Relaxed point defects in Fe6Ga2Al (C2/m)

Each is one defect in a periodic cell, named by the atoms that it adds and removes. Nearby atoms may have rearranged, and its site needn't be the most stable one. Unless it was free, the lattice is the bulk crystal's, which may come from another functional.

One Fe vacancy (Al9Fe53Ga18, net moment 134.9 μB), relaxed in r2SCAN:
80
Lattice="-2.7241 -6.563 -7.643 8.7474 6.563 -3.8214 22.9431 13.1259 7.6433" pbc="T T T"
Ga 4.014 -2.097 -7.644
Ga 8.508 2.094 -7.634
Fe 5.243 0.007 -6.972
Fe 16.462 6.555 -6.979
Fe -0.421 -4.375 -6.357
Fe 1.81 -2.221 -6.371
Fe 6.295 2.231 -6.386
Fe 10.794 2.201 -6.365
Fe 13.067 4.347 -6.371
Fe 8.562 4.357 -6.375
Al 7.509 0.022 -5.738
Al 14.255 6.563 -5.716
Fe 4.216 -2.206 -5.098
Fe 8.698 2.217 -5.085
Fe 10.969 4.351 -5.088
Fe 19.934 8.766 -5.084
Fe 5.274 0.011 -4.49
Fe 12.015 6.557 -4.49
Fe 16.506 6.589 -4.477
Ga 2.033 -2.103 -3.81
Ga 6.486 2.124 -3.826
Ga 10.988 2.098 -3.812
Ga 8.749 4.459 -3.822
Ga 13.275 4.454 -3.833
Ga 17.736 8.683 -3.816
Ga 24.465 11.021 -3.819
Fe 9.981 6.553 -3.157
Fe 18.965 6.575 -3.161
Fe 3.25 -0.002 -3.148
Fe 14.475 6.559 -3.147
Fe 4.284 2.208 -2.551
Fe 8.779 2.195 -2.551
Fe 11.043 4.348 -2.558
Fe 15.557 4.36 -2.583
Fe 15.53 8.774 -2.556
Fe 6.536 4.364 -2.55
Fe 20.023 8.787 -2.529
Fe 22.239 10.92 -2.529
Al 1.008 0.004 -1.912
Al 12.24 6.55 -1.908
Al 16.734 6.576 -1.902
Al 27.958 13.146 -1.908
Fe 6.69 2.218 -1.272
Fe 13.452 4.347 -1.277
Fe 8.942 4.362 -1.275
Fe 13.433 8.768 -1.265
Fe 17.94 8.782 -1.26
Fe 24.651 10.914 -1.262
Fe 22.408 8.781 -1.245
Fe 20.153 10.935 -1.226
Fe 9.988 6.584 -0.683
Fe 14.494 6.557 -0.668
Fe 18.991 6.563 -0.673
Fe 25.713 13.121 -0.663
Ga 4.494 2.095 0
Ga 11.235 4.469 -0.017
Ga 15.721 8.664 -0.006
Ga 20.216 8.673 0.043
Ga 17.965 11.022 -0.007
Ga 26.942 15.232 -0.022
Ga 22.395 11.008 0.051
Fe 12.464 6.558 0.669
Fe 16.954 6.563 0.671
Fe 23.671 13.103 0.678
Fe 9.042 4.369 1.266
Fe 18 8.768 1.259
Fe 24.747 15.325 1.273
Al 14.721 6.557 1.91
Al 21.425 13.093 1.897
Al 25.948 13.122 1.913
Fe 18.305 10.927 2.477
Fe 27.144 15.34 2.541
Fe 15.909 8.769 2.553
Fe 20.4 8.824 2.564
Fe 22.694 10.888 2.571
Fe 29.399 17.493 2.551
Fe 12.489 6.57 3.146
Fe 23.709 13.115 3.15
Ga 20.485 11.057 3.788
Ga 24.944 15.221 3.832

One Ga vacancy (Al9Fe54Ga17, net moment 137.8 μB), relaxed in r2SCAN:
80
Lattice="-2.7241 -6.563 -7.643 8.7474 6.563 -3.8214 22.9431 13.1259 7.6433" pbc="T T T"
Ga 3.98 -2.095 -7.65
Ga 8.504 2.136 -7.626
Fe 5.254 -0.002 -6.972
Fe 16.457 6.588 -6.968
Fe -0.437 -4.336 -6.363
Fe 1.788 -2.21 -6.372
Fe 6.298 2.217 -6.371
Fe 10.795 2.227 -6.36
Fe 8.553 4.39 -6.359
Fe 13.074 4.354 -6.391
Al 3.012 -0.02 -5.733
Al 7.536 -0.016 -5.724
Al 14.234 6.562 -5.724
Fe 4.228 -2.228 -5.095
Fe 8.706 2.213 -5.083
Fe 10.95 4.385 -5.099
Fe 19.935 8.81 -5.084
Fe 5.305 -0.04 -4.489
Fe 12.004 6.566 -4.486
Fe 16.488 6.565 -4.49
Ga 2.012 -2.089 -3.827
Ga 6.49 2.114 -3.831
Ga 11.002 2.137 -3.813
Ga 8.736 4.492 -3.822
Ga 13.237 4.456 -3.824
Ga 17.708 8.667 -3.849
Ga 24.429 11.016 -3.806
Fe 3.247 0.001 -3.155
Fe 9.954 6.62 -3.153
Fe 14.458 6.553 -3.152
Fe 18.965 6.605 -3.137
Fe 4.3 2.209 -2.552
Fe 8.786 2.235 -2.562
Fe 11.024 4.387 -2.558
Fe 15.517 8.767 -2.557
Fe 15.506 4.342 -2.542
Fe 6.519 4.371 -2.55
Fe 19.993 8.851 -2.545
Fe 22.113 10.925 -2.47
Al 16.711 6.546 -1.917
Al 12.228 6.575 -1.914
Al 27.954 13.178 -1.92
Fe 6.686 2.212 -1.284
Fe 8.922 4.383 -1.275
Fe 13.423 8.776 -1.259
Fe 17.874 8.751 -1.303
Fe 24.626 10.912 -1.264
Fe 13.4 4.356 -1.237
Fe 22.43 8.763 -1.234
Fe 9.996 6.597 -0.659
Fe 14.484 6.558 -0.672
Fe 18.991 6.622 -0.66
Fe 25.703 13.129 -0.675
Ga 18.127 10.971 -0.069
Ga 4.497 2.101 0.008
Ga 11.197 4.514 0.023
Ga 15.701 8.661 0.004
Fe 20.196 8.805 -0.029
Ga 22.414 10.991 0.006
Ga 26.961 15.224 -0.019
Fe 12.454 6.599 0.656
Fe 16.939 6.56 0.664
Fe 23.671 13.123 0.665
Fe 9.001 4.329 1.241
Fe 18.016 8.784 1.226
Fe 20.287 10.952 1.275
Fe 24.755 15.33 1.282
Al 14.699 6.565 1.893
Al 21.447 13.16 1.927
Fe 20.426 8.807 2.519
Fe 18.185 10.923 2.533
Fe 15.921 8.772 2.554
Fe 22.652 10.94 2.567
Fe 27.149 15.317 2.551
Fe 29.391 17.492 2.566
Fe 12.491 6.563 3.166
Fe 23.715 13.144 3.154
Ga 20.454 11.049 3.852
Ga 24.947 15.236 3.858
Al 23.933 13.202 5.742

One Al vacancy (Al8Fe54Ga18, net moment 137.7 μB), relaxed in r2SCAN:
80
Lattice="-2.7241 -6.563 -7.643 8.7474 6.563 -3.8214 22.9431 13.1259 7.6433" pbc="T T T"
Ga 4.035 -2.085 -7.647
Ga 8.54 2.116 -7.618
Fe 5.285 -0.009 -6.983
Fe 16.488 6.587 -6.966
Fe -0.433 -4.344 -6.362
Fe 1.822 -2.21 -6.381
Fe 6.318 2.204 -6.361
Fe 10.821 2.217 -6.363
Fe 8.55 4.369 -6.361
Fe 13.034 4.362 -6.385
Al 3.024 -0.012 -5.737
Al 7.522 -0.003 -5.703
Al 14.236 6.554 -5.725
Fe 4.231 -2.206 -5.085
Fe 8.724 2.226 -5.073
Fe 10.939 4.359 -5.085
Fe 19.961 8.781 -5.093
Fe 5.272 0.01 -4.488
Fe 16.487 6.548 -4.504
Fe 11.991 6.567 -4.476
Ga 2.008 -2.103 -3.827
Ga 6.501 2.124 -3.808
Ga 11.032 2.111 -3.827
Ga 8.741 4.503 -3.796
Ga 13.226 4.455 -3.846
Ga 17.739 8.668 -3.837
Ga 24.46 11.002 -3.832
Fe 18.966 6.569 -3.152
Fe 3.231 0.001 -3.144
Fe 9.943 6.593 -3.097
Fe 14.466 6.557 -3.15
Fe 8.798 2.237 -2.551
Fe 15.522 4.321 -2.575
Fe 15.541 8.769 -2.56
Fe 4.281 2.203 -2.547
Fe 6.553 4.427 -2.545
Fe 11.038 4.362 -2.538
Fe 19.985 8.759 -2.508
Fe 22.265 10.916 -2.545
Al 16.723 6.543 -1.936
Al 12.24 6.566 -1.908
Fe 27.918 13.258 -1.921
Fe 6.695 2.221 -1.268
Fe 13.435 4.348 -1.283
Fe 8.954 4.399 -1.254
Fe 13.435 8.769 -1.278
Fe 24.671 10.911 -1.278
Fe 17.892 8.756 -1.216
Fe 22.388 8.771 -1.249
Fe 20.172 10.897 -1.23
Fe 14.498 6.554 -0.667
Fe 18.956 6.558 -0.678
Fe 25.725 13.097 -0.678
Fe 10.027 6.57 -0.635
Ga 27.003 15.165 -0.076
Ga 4.488 2.099 -0.002
Ga 11.246 4.45 0.025
Ga 15.699 8.682 -0.015
Ga 17.975 11.029 0.044
Ga 22.477 11.028 0.002
Ga 20.1 8.656 0.105
Fe 12.472 6.565 0.676
Fe 16.938 6.589 0.655
Fe 23.699 13.13 0.678
Fe 24.791 15.324 1.233
Fe 9.044 4.342 1.299
Fe 20.287 10.944 1.287
Al 14.721 6.564 1.932
Al 21.469 13.151 1.921
Fe 16.062 8.756 2.468
Fe 27.151 15.318 2.544
Fe 20.458 8.779 2.586
Fe 18.158 10.87 2.561
Fe 22.664 10.924 2.556
Fe 29.395 17.48 2.557
Fe 12.497 6.571 3.164
Fe 23.726 13.132 3.159
Ga 20.462 11.026 3.829
Ga 24.94 15.234 3.829
Al 23.938 13.132 5.757
